Relaxed point defects in KZrCuS3 (Cmcm)

Each is one defect in a periodic cell, named by the atoms that it adds and removes. Nearby atoms may have rearranged, and its site needn't be the most stable one. Unless it was free, the lattice is the bulk crystal's, which may come from another functional.

S in place of one Cu atom (Cu9K10S31Zr10, charge +3), loosely relaxed in r2SCAN:
60
Lattice="0 0 9.8083 -9.3812 -7.0556 0 9.3812 -7.0556 0" pbc="T T T"
Zr -5.731 -6.981 0.011
Zr 5.734 -6.979 0.011
S -1.853 -12.348 0.523
S 1.861 -12.348 0.525
S -3.737 -5.337 0.473
S 3.74 -5.335 0.474
S -0.003 -5.47 0.806
K -3.819 -10.551 2.449
S -2.15 -7.911 2.45
S 2.164 -7.925 2.449
S -0.008 -6.744 2.426
K 3.828 -10.551 2.45
K 0.005 -10.444 2.453
S -5.668 -7.881 2.45
S 5.679 -7.874 2.45
Cu -7.527 -6.509 2.451
Cu -3.875 -6.46 2.45
Cu 3.877 -6.46 2.45
Cu 7.543 -6.505 2.451
K -1.932 -3.345 2.452
K 1.937 -3.35 2.452
S 0.006 -0.847 2.45
S -0.003 -5.497 4.066
S -1.854 -12.349 4.379
S 1.861 -12.347 4.376
S -3.736 -5.341 4.427
S 3.737 -5.338 4.425
Zr -9.376 -7.051 4.909
Zr -5.731 -6.981 4.891
Zr 5.731 -6.978 4.89
Zr -2.089 -7.194 5.011
Zr 2.096 -7.197 5.001
S 0.001 -8.706 5.372
S -1.872 -1.699 5.418
S 1.877 -1.704 5.42
S -3.834 -8.817 5.451
S 3.841 -8.818 5.452
S 1.876 -6.175 7.35
S 0.002 -13.242 7.354
K -1.846 -10.695 7.357
K 1.852 -10.693 7.357
Cu -7.504 -7.564 7.356
Cu -3.769 -7.57 7.354
Cu 0 -7.562 7.357
Cu 3.771 -7.57 7.354
Cu 7.506 -7.561 7.355
S -5.643 -6.182 7.354
S -1.874 -6.17 7.351
S 5.645 -6.18 7.354
K -3.734 -3.629 7.353
K 3.735 -3.631 7.353
K 0.002 -3.494 7.358
S -3.834 -8.817 9.256
S 3.841 -8.817 9.256
S 0.001 -8.697 9.348
S -1.872 -1.701 9.292
S 1.877 -1.704 9.292
Zr -2.094 -7.188 9.689
Zr 2.101 -7.19 9.697
Zr 0.004 -14.106 9.798

S in place of one Cu atom (Cu9K10S31Zr10, charge +1), relaxed in r2SCAN:
60
Lattice="0 0 9.8083 -9.3812 -7.0556 0 9.3812 -7.0556 0" pbc="T T T"
Zr 2.11 -7.295 0.007
Zr -9.331 -7.056 0.012
Zr -5.617 -7.06 0.018
Zr 5.753 -7.003 0.023
Zr -1.884 -6.989 0.216
S -0.587 -4.71 0.4
S -1.864 -12.361 0.539
S 1.856 -12.393 0.535
S 3.713 -5.397 0.521
S -3.856 -5.326 0.569
S 0.269 -6.033 1.69
K 1.914 -3.352 2.411
K -3.836 -10.563 2.469
K 3.808 -10.598 2.51
K -0.018 -10.47 2.462
S -2.063 -8.068 2.491
S 2.063 -8.141 2.491
S -5.657 -7.922 2.471
S 5.652 -7.887 2.463
Cu -3.77 -6.556 2.474
Cu 3.74 -6.573 2.466
Cu -7.512 -6.543 2.46
Cu 7.51 -6.528 2.46
S -0.008 -0.86 2.469
K -2.03 -3.312 2.735
S 0.006 -5.601 3.761
S -1.867 -12.374 4.394
S 1.87 -12.394 4.398
S -3.735 -5.4 4.428
S 3.704 -5.399 4.41
Zr 0.005 -14.101 4.922
Zr -1.998 -7.254 4.937
Zr 2.008 -7.275 4.892
Zr -5.672 -7.034 4.917
Zr 5.684 -6.999 4.904
S 0.009 -8.8 5.438
S 1.867 -1.714 5.431
S -3.822 -8.835 5.481
S 3.85 -8.834 5.464
S -1.875 -1.698 5.458
S -1.843 -6.177 7.281
K 0.044 -3.578 7.252
S 0.009 -13.231 7.367
K 1.868 -10.689 7.392
K -1.86 -10.65 7.444
Cu -7.509 -7.567 7.362
Cu 3.771 -7.586 7.359
Cu -3.737 -7.546 7.36
Cu 0.011 -7.528 7.354
Cu 7.507 -7.543 7.37
S -5.637 -6.189 7.369
S 1.915 -6.229 7.366
S 5.64 -6.17 7.369
K -3.695 -3.674 7.375
K 3.753 -3.623 7.437
S 3.869 -8.852 9.264
S -3.71 -8.694 9.314
S -1.88 -1.694 9.288
S 1.855 -1.72 9.291
S -0.001 -8.662 9.351

S in place of one Zr atom (Cu10K10S31Zr9, charge -2), relaxed in r2SCAN:
60
Lattice="0 0 9.8083 -9.3812 -7.0556 0 9.3812 -7.0556 0" pbc="T T T"
Zr 5.698 -6.972 0.001
Zr -5.631 -6.811 0.09
S 0.172 -1.429 0.33
S -0.019 -5.358 0.523
S 3.677 -5.313 0.534
S -2.054 -12.322 0.564
S 2.058 -12.249 0.599
S -3.648 -5.28 0.561
K -0.024 -10.574 2.308
S 0.082 -0.844 2.348
K -3.788 -10.477 2.417
Cu 3.726 -6.559 2.442
Cu 7.521 -6.542 2.436
K -1.823 -3.374 2.358
K 3.802 -10.441 2.484
S -5.615 -7.897 2.472
S -1.868 -7.946 2.462
S 1.861 -7.944 2.455
S 5.634 -7.914 2.453
Cu -0.005 -6.551 2.453
Cu -7.443 -6.477 2.476
Cu -3.718 -6.542 2.454
K 1.873 -3.45 2.459
S -1.849 -12.398 4.369
S 1.876 -12.377 4.419
S -3.736 -5.329 4.373
S -0.009 -5.326 4.369
S 3.74 -5.329 4.357
Zr -1.869 -7.053 4.902
Zr -5.642 -7.029 4.929
Zr 1.873 -7.045 4.888
Zr 5.654 -7.034 4.887
Zr 0.005 -14.029 5.155
S -3.744 -8.753 5.434
S -0.002 -8.768 5.426
S 3.734 -8.74 5.422
S -1.865 -1.693 5.374
S 1.887 -1.691 5.447
K -3.846 -3.643 7.201
Cu -0.007 -7.552 7.345
Cu -3.702 -7.524 7.347
Cu 3.683 -7.514 7.344
S 5.595 -6.151 7.305
S -1.858 -6.141 7.341
S 1.837 -6.126 7.328
K 3.785 -3.623 7.305
S -0.019 -13.333 7.424
K 1.816 -10.72 7.437
Cu -7.456 -7.554 7.41
Cu 7.429 -7.594 7.351
S -5.615 -6.155 7.355
K -1.863 -10.732 7.477
K -0.055 -3.541 7.485
S -2.339 -1.868 9.14
S 3.643 -8.764 9.239
S -0.018 -8.765 9.263
S -3.75 -8.726 9.271
S 2.174 -1.762 9.312
Zr -1.886 -7.081 9.791
Zr 1.921 -7.051 9.79

K in place of one S atom (Cu10K11S29Zr10, charge +1), loosely relaxed in r2SCAN:
60
Lattice="0 0 9.8083 -9.3812 -7.0556 0 9.3812 -7.0556 0" pbc="T T T"
Zr -5.598 -7.09 0.038
Zr 5.599 -7.089 0.037
S -1.899 -12.453 0.528
S 1.901 -12.454 0.528
S -3.751 -5.358 0.57
S 3.752 -5.357 0.57
S 0.001 -5.347 0.571
K 0.001 -10.416 1.679
K -1.89 -3.419 2.418
K 1.892 -3.419 2.418
K -3.751 -10.497 2.477
K 3.754 -10.497 2.476
S -5.612 -7.941 2.492
S 5.614 -7.939 2.491
Cu -7.503 -6.565 2.47
Cu -3.726 -6.565 2.492
Cu 0.001 -6.558 2.52
Cu 3.727 -6.565 2.491
Cu 7.504 -6.564 2.47
S 0.001 -0.885 2.467
S -1.831 -7.954 2.559
S 1.833 -7.954 2.559
S 0 -5.195 4.348
S -1.895 -12.431 4.403
S 1.897 -12.432 4.403
S -3.813 -5.279 4.39
S 3.813 -5.278 4.39
K 0.009 -10.016 4.81
Zr -1.912 -6.818 4.902
Zr 1.914 -6.818 4.902
Zr 0.002 -0.042 4.902
Zr -5.596 -7.111 4.956
Zr 5.598 -7.109 4.955
S -1.896 -1.728 5.449
S 1.897 -1.729 5.449
S -3.609 -8.743 5.47
S 3.609 -8.743 5.47
Cu 0 -7.469 6.94
S 0.001 -13.228 7.365
Cu -7.507 -7.565 7.368
Cu -3.722 -7.562 7.402
Cu 3.723 -7.561 7.401
Cu 7.507 -7.565 7.368
S -5.609 -6.217 7.386
S 5.61 -6.216 7.386
S -1.896 -6.108 7.397
S 1.896 -6.108 7.396
K -3.774 -3.597 7.368
K 0 -3.6 7.397
K 3.775 -3.598 7.37
K -2.001 -10.74 7.616
K 2.003 -10.742 7.62
S 0.001 -8.656 8.982
S -3.714 -8.767 9.338
S 3.716 -8.766 9.337
S -1.885 -1.731 9.295
S 1.887 -1.732 9.295
Zr -1.862 -7 9.758
Zr 1.863 -7 9.758
Zr 0.001 -0.059 9.799

K in place of one S atom (Cu10K11S29Zr10, charge +3), loosely relaxed in r2SCAN:
60
Lattice="0 0 9.8083 -9.3812 -7.0556 0 9.3812 -7.0556 0" pbc="T T T"
Zr -1.911 -7.052 0.082
Zr 1.911 -7.051 0.08
S -1.892 -12.469 0.523
S 1.894 -12.471 0.524
S -3.754 -5.374 0.511
S 0 -5.371 0.528
S 3.755 -5.373 0.512
K 0 -10.505 1.833
K -3.729 -10.477 2.348
K 3.733 -10.478 2.348
Cu -3.767 -6.552 2.44
Cu 3.768 -6.552 2.44
K -1.864 -3.423 2.369
K 1.864 -3.423 2.368
S -5.629 -7.944 2.472
S 5.632 -7.94 2.472
Cu -7.507 -6.57 2.469
Cu 0 -6.558 2.461
Cu 7.509 -6.568 2.468
S 0 -0.89 2.457
S -1.865 -7.928 2.57
S 1.866 -7.927 2.569
S -3.913 -5.208 4.304
S 3.914 -5.207 4.305
S -1.87 -12.396 4.38
S 1.874 -12.403 4.382
S -0.001 -5.403 4.442
Zr -5.721 -7.145 4.93
Zr 5.727 -7.14 4.928
Zr -2.155 -6.704 4.875
Zr 2.154 -6.704 4.874
Zr -0.001 -0.033 4.872
K 0.017 -9.865 5.013
S -3.593 -8.722 5.418
S 3.594 -8.719 5.416
S -1.869 -1.762 5.438
S 1.87 -1.761 5.437
S 0.001 -13.238 7.343
S -1.938 -6.131 7.346
S 1.937 -6.131 7.346
Cu -7.511 -7.577 7.355
Cu -3.755 -7.583 7.366
Cu 3.755 -7.581 7.366
Cu 7.511 -7.578 7.356
S -5.621 -6.237 7.351
S 5.622 -6.236 7.351
K -3.789 -3.588 7.372
K -0.001 -3.607 7.394
K 3.788 -3.589 7.377
Cu 0 -7.116 7.617
K -2.035 -10.796 7.691
K 2.037 -10.796 7.698
S 0.001 -8.74 9.122
S -3.732 -8.776 9.31
S 3.735 -8.773 9.31
S -1.878 -1.754 9.271
S 1.878 -1.755 9.271
Zr -5.645 -7.118 9.807
Zr 5.647 -7.115 9.806
Zr 0 -0.066 9.776

K in place of one S atom (Cu10K11S29Zr10, charge +2, atomic moments summing to 0.5 μB), loosely relaxed in r2SCAN:
60
Lattice="0 0 9.8083 -9.3812 -7.0556 0 9.3812 -7.0556 0" pbc="T T T"
Zr -5.623 -7.101 0.018
Zr 5.624 -7.1 0.017
Zr -1.873 -7.019 0.01
Zr 1.875 -7.019 0.009
S -1.893 -12.457 0.524
S 1.895 -12.457 0.524
S -3.751 -5.364 0.535
S 3.752 -5.363 0.535
S 0.001 -5.348 0.557
K 0.001 -10.46 1.776
K -3.741 -10.488 2.411
K 3.743 -10.488 2.411
K -1.879 -3.419 2.399
K 1.881 -3.418 2.398
S -5.619 -7.94 2.478
S 5.621 -7.939 2.478
Cu -7.504 -6.567 2.465
Cu -3.739 -6.557 2.461
Cu 0.001 -6.553 2.5
Cu 3.74 -6.557 2.461
Cu 7.506 -6.566 2.465
S 0.001 -0.888 2.46
S -1.847 -7.934 2.557
S 1.849 -7.934 2.557
S -3.852 -5.252 4.348
S 3.853 -5.252 4.348
S -1.886 -12.414 4.386
S 1.888 -12.414 4.386
S 0.001 -5.261 4.387
K 0.006 -9.966 4.929
Zr -5.656 -7.128 4.942
Zr 5.658 -7.126 4.941
Zr -2.024 -6.753 4.888
Zr 2.026 -6.754 4.888
Zr 0.002 -0.03 4.886
S -3.594 -8.733 5.443
S 3.595 -8.733 5.443
S -1.885 -1.744 5.443
S 1.887 -1.745 5.443
Cu 0 -7.35 7.286
S 0.001 -13.235 7.355
Cu -7.507 -7.571 7.361
Cu -3.738 -7.569 7.378
Cu 3.739 -7.569 7.378
Cu 7.507 -7.571 7.361
S -5.616 -6.226 7.367
S 5.616 -6.225 7.367
S -1.902 -6.13 7.374
S 1.902 -6.13 7.374
K -3.781 -3.595 7.366
K 0 -3.611 7.404
K 3.781 -3.596 7.368
K -2.021 -10.768 7.659
K 2.023 -10.769 7.661
S 0.001 -8.716 9.076
S -3.721 -8.766 9.323
S 3.722 -8.766 9.323
S -1.88 -1.742 9.283
S 1.882 -1.743 9.283
Zr 0.001 -0.06 9.791

K in place of one Zr atom (Cu10K11S30Zr9, charge -3), loosely relaxed in r2SCAN:
60
Lattice="0 0 9.8083 -9.3812 -7.0556 0 9.3812 -7.0556 0" pbc="T T T"
Zr -5.681 -7.057 0.002
Zr -1.892 -7.057 0.001
Zr 1.891 -7.055 0
K 0 -0.005 0.001
S -3.657 -5.362 0.535
S 3.652 -5.361 0.535
S -0.001 -5.34 0.533
S -2.202 -12.279 0.633
S 2.198 -12.281 0.637
K -0.001 -10.626 2.303
Cu -3.686 -6.586 2.449
K -1.868 -3.378 2.361
K 1.864 -3.378 2.361
K -3.809 -10.485 2.532
K 3.806 -10.484 2.53
S -5.579 -7.957 2.47
S -1.838 -7.976 2.464
S 1.837 -7.976 2.464
S 5.576 -7.955 2.469
Cu -7.437 -6.585 2.487
Cu 0 -6.552 2.454
Cu 3.683 -6.584 2.45
Cu 7.43 -6.58 2.483
S -0.003 -0.924 2.62
S -1.927 -12.394 4.38
S 1.925 -12.393 4.383
S -3.712 -5.352 4.363
S 3.709 -5.352 4.364
S -0.002 -5.337 4.371
Zr -5.652 -7.057 4.906
Zr -1.866 -7.056 4.905
Zr 1.864 -7.056 4.904
Zr 5.651 -7.057 4.902
Zr 0.001 -0.002 4.905
S -3.712 -8.761 5.446
S 0 -8.774 5.439
S 3.709 -8.76 5.444
S -1.929 -1.72 5.428
S 1.926 -1.722 5.428
S -0.003 -13.192 7.194
Cu -7.437 -7.533 7.325
Cu 7.43 -7.533 7.325
S -5.581 -6.158 7.34
S 5.576 -6.157 7.338
S -1.84 -6.136 7.344
S 1.837 -6.135 7.344
K -3.811 -3.63 7.274
K 3.806 -3.63 7.276
K -1.869 -10.735 7.449
Cu -0.001 -7.558 7.355
Cu -3.687 -7.528 7.359
Cu 3.683 -7.528 7.358
K 1.864 -10.736 7.451
K -0.002 -3.489 7.502
S -2.204 -1.838 9.172
S 2.199 -1.839 9.172
S -3.66 -8.751 9.274
S 0.001 -8.772 9.275
S 3.652 -8.75 9.273
Zr 5.673 -7.056 9.807

Cu in place of one S atom (Cu11K10S29Zr10, charge +1), loosely relaxed in r2SCAN:
60
Lattice="0 0 9.8083 -9.3812 -7.0556 0 9.3812 -7.0556 0" pbc="T T T"
Zr -5.616 -7.054 0.006
Zr 5.621 -7.054 0.004
S -1.876 -12.394 0.538
S 1.877 -12.393 0.54
S -3.769 -5.36 0.522
S 0.002 -5.35 0.516
S 3.764 -5.358 0.522
K -0.002 -10.501 2.446
S 1.88 -7.928 2.45
Cu -0.001 -6.552 2.45
K -3.754 -10.486 2.451
K 3.756 -10.488 2.452
S -5.666 -7.95 2.451
S 5.662 -7.956 2.451
S -1.88 -7.929 2.451
Cu -3.779 -6.572 2.452
Cu 3.779 -6.573 2.45
Cu -7.421 -6.509 2.452
Cu 7.404 -6.504 2.451
K -1.923 -3.538 2.456
K 1.917 -3.531 2.455
Cu -0.009 -0.917 2.451
S -1.867 -12.396 4.364
S 1.871 -12.394 4.365
S -3.768 -5.362 4.383
S 3.76 -5.36 4.378
S 0 -5.349 4.383
Zr -5.622 -7.052 4.905
Zr -1.869 -7.065 4.904
Zr 1.867 -7.065 4.904
Zr 5.622 -7.051 4.901
Zr 0.001 -14.016 5.004
S -3.771 -8.761 5.419
S 0.001 -8.769 5.425
S 3.766 -8.766 5.42
S -1.811 -1.677 5.39
S 1.814 -1.677 5.391
S -0.002 -13.165 7.346
K -1.914 -10.624 7.359
K 1.912 -10.624 7.36
Cu -7.542 -7.574 7.354
Cu -3.757 -7.564 7.355
Cu 0 -7.563 7.356
Cu 3.756 -7.564 7.354
Cu 7.541 -7.578 7.357
S -5.648 -6.199 7.355
S -1.879 -6.185 7.353
S 1.879 -6.185 7.354
S 5.648 -6.201 7.358
K -3.741 -3.615 7.35
K 0 -3.622 7.362
K 3.74 -3.612 7.35
S -3.772 -8.766 9.288
S 0 -8.765 9.288
S 3.771 -8.765 9.287
S -1.819 -1.682 9.323
S 1.818 -1.674 9.321
Zr 0.001 -14.015 9.701
Zr -1.872 -7.063 9.804
Zr 1.874 -7.064 9.803

Cu in place of one Zr atom (Cu11K10S30Zr9, charge -3), relaxed in r2SCAN:
60
Lattice="0 0 9.8083 -9.3812 -7.0556 0 9.3812 -7.0556 0" pbc="T T T"
Cu -8.525 -7.266 0.406
S -3.72 -5.346 0.536
S -0.018 -5.348 0.532
S 3.671 -5.337 0.539
S -2.093 -12.291 0.556
S 2.017 -12.332 0.565
K -0.028 -10.62 2.306
K -1.861 -3.339 2.317
K -3.807 -10.51 2.443
Cu 7.408 -6.514 2.441
K 1.815 -3.361 2.391
K 3.771 -10.493 2.461
S -1.86 -7.97 2.459
S 1.833 -7.974 2.458
S -5.588 -7.949 2.464
S 5.58 -7.929 2.454
Cu -3.696 -6.568 2.451
Cu -0.01 -6.554 2.454
Cu 3.666 -6.569 2.452
Cu -7.375 -6.525 2.532
S -0.038 -0.784 2.458
S -1.933 -12.377 4.387
S 1.898 -12.372 4.411
S -3.745 -5.339 4.364
S -0.023 -5.331 4.366
S 3.701 -5.336 4.361
Zr -5.662 -7.062 4.888
Zr -1.887 -7.054 4.898
Zr 1.862 -7.056 4.897
Zr 9.356 -7.051 4.938
Zr 5.639 -7.046 4.882
S -3.744 -8.769 5.439
S -0.021 -8.773 5.434
S 3.704 -8.765 5.431
S -1.925 -1.725 5.386
S 1.889 -1.726 5.409
S -0.024 -13.292 7.295
Cu 7.465 -7.576 7.334
Cu -0.016 -7.548 7.348
Cu 3.668 -7.537 7.35
S -5.631 -6.176 7.336
S 5.586 -6.183 7.32
S -1.874 -6.141 7.339
S 1.834 -6.135 7.336
K -3.81 -3.596 7.345
K 3.778 -3.62 7.33
K 1.813 -10.735 7.425
Cu -7.508 -7.565 7.352
Cu -3.722 -7.538 7.351
K -1.868 -10.765 7.457
K -0.034 -3.51 7.484
S -2.066 -1.794 9.219
S 2.049 -1.834 9.233
S -3.714 -8.764 9.26
S -0.021 -8.758 9.266
S 3.672 -8.774 9.255
Zr -5.721 -7.051 9.776
Zr -1.912 -7.053 9.803
Zr 1.922 -7.054 9.801
Zr 5.772 -7.048 9.788

Cu in place of one Zr atom (Cu11K10S30Zr9, charge -2, atomic moments summing to 0.9 μB), loosely relaxed in r2SCAN:
60
Lattice="0 0 9.8083 -9.3812 -7.0556 0 9.3812 -7.0556 0" pbc="T T T"
Cu -8.562 -7.251 0.364
S -3.735 -5.353 0.538
S -0.021 -5.35 0.532
S 3.674 -5.342 0.543
S -2.095 -12.289 0.553
S 1.995 -12.337 0.567
K -0.032 -10.603 2.312
K -1.861 -3.353 2.32
Cu 7.436 -6.517 2.427
K 1.812 -3.387 2.402
S -0.024 -0.763 2.429
K -3.807 -10.508 2.451
K 3.771 -10.489 2.455
S -5.606 -7.953 2.474
S -1.871 -7.961 2.459
S 1.835 -7.972 2.456
S 5.602 -7.927 2.453
Cu -3.721 -6.575 2.454
Cu -0.012 -6.56 2.452
Cu 3.681 -6.588 2.45
Cu -7.378 -6.516 2.526
S -1.92 -12.383 4.386
S 1.9 -12.369 4.415
S -3.752 -5.343 4.37
S -0.019 -5.332 4.365
S 3.707 -5.342 4.356
Zr -5.652 -7.06 4.893
Zr -1.881 -7.054 4.899
Zr 1.859 -7.057 4.896
Zr 5.629 -7.046 4.885
Zr 9.362 -7.043 4.948
S -3.748 -8.765 5.438
S -0.019 -8.774 5.434
S 3.712 -8.762 5.429
S -1.91 -1.716 5.38
S 1.882 -1.721 5.42
S -0.015 -13.295 7.313
Cu 7.484 -7.568 7.34
Cu -0.019 -7.544 7.349
Cu 3.68 -7.526 7.348
S -5.639 -6.18 7.347
S 5.602 -6.185 7.315
S -1.882 -6.147 7.343
S 1.836 -6.139 7.335
K -3.808 -3.596 7.345
K 3.777 -3.624 7.326
K 1.816 -10.72 7.415
Cu -7.519 -7.564 7.375
Cu -3.732 -7.539 7.354
K -1.867 -10.751 7.453
K -0.038 -3.528 7.476
S 3.676 -8.772 9.249
S -2.057 -1.793 9.216
S 2.035 -1.837 9.244
S -3.726 -8.76 9.266
S -0.024 -8.757 9.265
Zr -5.705 -7.052 9.785
Zr -1.902 -7.055 9.801
Zr 1.922 -7.054 9.799
Zr 5.766 -7.053 9.785

Zr in place of one S atom (Cu10K10S29Zr11, charge +2), loosely relaxed in r2SCAN:
60
Lattice="0 0 9.8083 -9.3812 -7.0556 0 9.3812 -7.0556 0" pbc="T T T"
Zr -5.64 -7.09 0.026
Zr 5.573 -7.11 0.036
Zr -0.043 -0.036 0.011
S -1.981 -12.46 0.491
S -3.696 -5.393 0.499
S 1.868 -12.448 0.558
S -0.009 -5.454 0.616
S 3.663 -5.431 0.594
K -0.17 -10.539 1.823
K 3.869 -10.582 2.239
K -3.814 -10.454 2.395
K -1.837 -3.391 2.433
K 1.855 -3.356 2.411
S -1.879 -8.008 2.523
S 5.583 -7.952 2.525
S -5.665 -7.824 2.51
Cu -3.689 -6.553 2.453
Cu 3.751 -6.561 2.544
Cu 7.435 -6.514 2.478
S -0.016 -0.772 2.514
Cu -0.019 -6.654 2.557
Cu -7.534 -6.442 2.56
S 1.801 -8.098 2.688
S -1.932 -12.323 4.381
S 1.817 -12.097 4.418
S -3.747 -5.297 4.373
S -0.048 -5.239 4.352
S 3.895 -5.163 4.362
Zr 1.343 -9.502 4.729
Zr 5.56 -7.023 4.917
Zr -1.942 -6.925 4.878
Zr 1.977 -6.654 4.922
Zr -5.633 -7.064 4.984
Zr 9.233 -7.008 4.953
S -3.764 -8.713 5.422
S 1.849 -1.602 5.431
S 3.582 -8.77 5.493
S -1.882 -1.67 5.468
Cu 0.1 -7.94 6.765
S -1.766 -6.335 7.343
K -3.694 -3.656 7.343
S -0.052 -13.201 7.407
K -1.991 -10.714 7.351
Cu -3.75 -7.567 7.386
Cu 3.672 -7.596 7.449
Cu 7.498 -7.565 7.43
Cu -7.513 -7.481 7.366
S 5.552 -6.261 7.402
S -5.599 -6.161 7.392
S 1.814 -6.184 7.413
K -0.017 -3.604 7.381
K 3.726 -3.606 7.387
K 1.939 -10.841 7.825
S -0.013 -8.771 9.057
S -3.781 -8.803 9.308
S -1.896 -1.753 9.334
S 1.855 -1.7 9.276
S 3.703 -8.82 9.354
Zr 1.817 -7.086 9.733
Zr -1.89 -7.109 9.799

Zr in place of one S atom (Cu10K10S29Zr11, charge +4), relaxed in r2SCAN:
60
Lattice="0 0 9.8083 -9.3812 -7.0556 0 9.3812 -7.0556 0" pbc="T T T"
Zr -5.602 -7.1 0.016
Zr 5.605 -7.097 0.025
S -1.971 -12.462 0.452
S 1.951 -12.488 0.492
S -3.659 -5.434 0.543
S 3.684 -5.397 0.585
S -0.075 -5.582 0.799
K 0.019 -10.59 1.468
K 3.878 -10.499 2.241
K 1.808 -3.359 2.332
K -3.754 -10.406 2.385
K -1.862 -3.375 2.408
S -5.728 -7.854 2.53
S 5.607 -7.906 2.526
Cu 3.766 -6.54 2.547
Cu 7.439 -6.483 2.451
Cu -7.557 -6.376 2.55
Cu -4.114 -6.349 2.486
S -0.008 -0.73 2.489
S 1.95 -7.973 2.639
Cu -0.043 -6.837 2.708
S -1.214 -8.729 3.361
S 1.585 -11.925 4.323
S -0.109 -5.226 4.345
S 3.849 -5.12 4.346
S -1.952 -12.31 4.377
S -3.725 -5.348 4.405
Zr 0.993 -9.425 4.488
Zr -0.05 -14.047 4.935
Zr 5.725 -6.918 4.893
Zr -5.537 -7.128 5
Zr -1.888 -6.991 4.992
Zr 1.94 -6.462 5.017
S -1.913 -1.631 5.402
S 1.829 -1.591 5.411
S -3.774 -8.751 5.509
S 3.198 -8.738 5.502
Cu 0.101 -7.765 6.837
K -3.78 -3.572 7.326
K -0.032 -3.494 7.34
S -0.039 -13.195 7.38
K -1.991 -10.754 7.389
Cu -3.752 -7.569 7.438
Cu 7.494 -7.557 7.372
Cu -7.527 -7.483 7.352
Cu 3.604 -7.549 7.399
S 5.529 -6.277 7.366
S -5.586 -6.182 7.381
S -1.826 -6.169 7.351
S 1.803 -6.061 7.461
K 3.757 -3.588 7.48
K 1.966 -10.836 7.705
S 0.024 -8.726 8.953
S 3.673 -8.777 9.318
S -1.902 -1.737 9.292
S 1.875 -1.713 9.257
S -3.672 -8.8 9.366
Zr -1.824 -7.072 9.584
Zr 1.866 -7.048 9.804
Zr -0.012 -0.062 9.782

Zr in place of one S atom (Cu10K10S29Zr11, charge +3, atomic moments summing to 0.7 μB), loosely relaxed in r2SCAN:
60
Lattice="0 0 9.8083 -9.3812 -7.0556 0 9.3812 -7.0556 0" pbc="T T T"
Zr -5.599 -7.102 0.029
Zr 5.602 -7.093 0.022
S -1.96 -12.459 0.462
S 1.951 -12.489 0.491
S -3.662 -5.433 0.558
S 3.696 -5.384 0.575
S -0.072 -5.553 0.763
K 0.038 -10.6 1.51
K 3.859 -10.493 2.279
K -3.765 -10.424 2.406
K -1.861 -3.38 2.418
K 1.812 -3.375 2.369
S -5.719 -7.866 2.533
S 5.61 -7.918 2.514
Cu 3.784 -6.516 2.539
Cu 7.438 -6.489 2.457
Cu -7.555 -6.386 2.548
Cu -4.115 -6.35 2.5
S -0.009 -0.743 2.49
S 1.959 -7.977 2.582
Cu -0.047 -6.837 2.66
S -1.261 -8.698 3.321
S -0.109 -5.243 4.331
S -1.965 -12.322 4.386
S 1.645 -11.975 4.354
S -3.733 -5.326 4.41
S 3.859 -5.145 4.366
Zr 0.944 -9.359 4.487
Zr -0.057 -14.019 4.926
Zr 5.666 -6.951 4.895
Zr -5.567 -7.082 5
Zr -1.885 -6.975 4.987
Zr 1.928 -6.562 4.984
S -1.906 -1.63 5.404
S 1.828 -1.577 5.415
S 3.301 -8.753 5.496
S -3.797 -8.723 5.506
Cu 0.083 -7.766 6.852
K -3.786 -3.554 7.311
K -0.023 -3.505 7.321
S -0.041 -13.193 7.39
K -1.986 -10.736 7.373
Cu -3.756 -7.562 7.444
Cu 3.619 -7.552 7.413
Cu 7.499 -7.558 7.374
Cu -7.522 -7.478 7.359
S 5.541 -6.267 7.375
S -5.587 -6.17 7.4
S -1.83 -6.163 7.359
K 3.745 -3.596 7.431
S 1.803 -6.082 7.454
K 1.96 -10.82 7.676
S 0.017 -8.731 8.98
S 3.686 -8.782 9.327
S -1.895 -1.743 9.293
S 1.877 -1.717 9.259
S -3.675 -8.802 9.367
Zr -1.816 -7.07 9.593
Zr 1.875 -7.048 9.801
Zr -0.016 -0.064 9.786

Zr in place of one K atom (Cu10K9S30Zr11, charge +3), relaxed in r2SCAN:
60
Lattice="0 0 9.8083 -9.3812 -7.0556 0 9.3812 -7.0556 0" pbc="T T T"
Zr -1.821 -6.999 0.01
Zr 1.822 -7 0.011
S -3.776 -5.299 0.52
S 0.001 -5.263 0.51
S 3.778 -5.299 0.52
S -1.77 -12.343 0.601
S 1.771 -12.34 0.603
Zr 0.001 -12.12 2.444
K -3.676 -10.437 2.446
K 3.679 -10.437 2.445
S -5.5 -7.968 2.448
S 5.5 -7.968 2.447
S -1.815 -7.887 2.448
S 1.814 -7.887 2.448
Cu -7.136 -6.559 2.449
Cu 7.137 -6.559 2.449
Cu -3.683 -6.504 2.448
Cu -0.001 -6.455 2.447
Cu 3.682 -6.504 2.448
K -1.892 -3.393 2.444
K 1.893 -3.394 2.445
S -0.001 -0.582 2.448
S -1.767 -12.337 4.291
S 1.768 -12.339 4.292
S -3.774 -5.3 4.374
S -0.002 -5.259 4.38
S 3.776 -5.302 4.377
Zr -5.468 -7.068 4.921
Zr 5.473 -7.067 4.921
Zr -1.816 -6.999 4.881
Zr 1.815 -6.998 4.882
Zr -0.002 -0.149 5.077
S -3.728 -8.748 5.425
S 0 -8.719 5.416
S 3.732 -8.746 5.422
S -1.896 -1.696 5.415
S 1.896 -1.694 5.413
K -3.763 -3.626 7.349
K 3.762 -3.625 7.349
S 0 -13.193 7.352
K -1.868 -10.58 7.351
K 1.869 -10.579 7.351
Cu -7.511 -7.557 7.353
Cu 3.762 -7.55 7.352
Cu 7.51 -7.557 7.354
Cu -3.762 -7.55 7.353
Cu 0 -7.531 7.355
S -5.641 -6.174 7.351
S -1.884 -6.165 7.35
S 1.884 -6.165 7.351
S 5.641 -6.174 7.353
K 0 -3.664 7.354
S -3.731 -8.752 9.278
S 3.732 -8.752 9.278
S 0 -8.718 9.294
S -1.9 -1.698 9.292
S 1.9 -1.699 9.291
Zr 0.001 -0.154 9.627
Zr -5.47 -7.067 9.782
Zr 5.469 -7.068 9.782
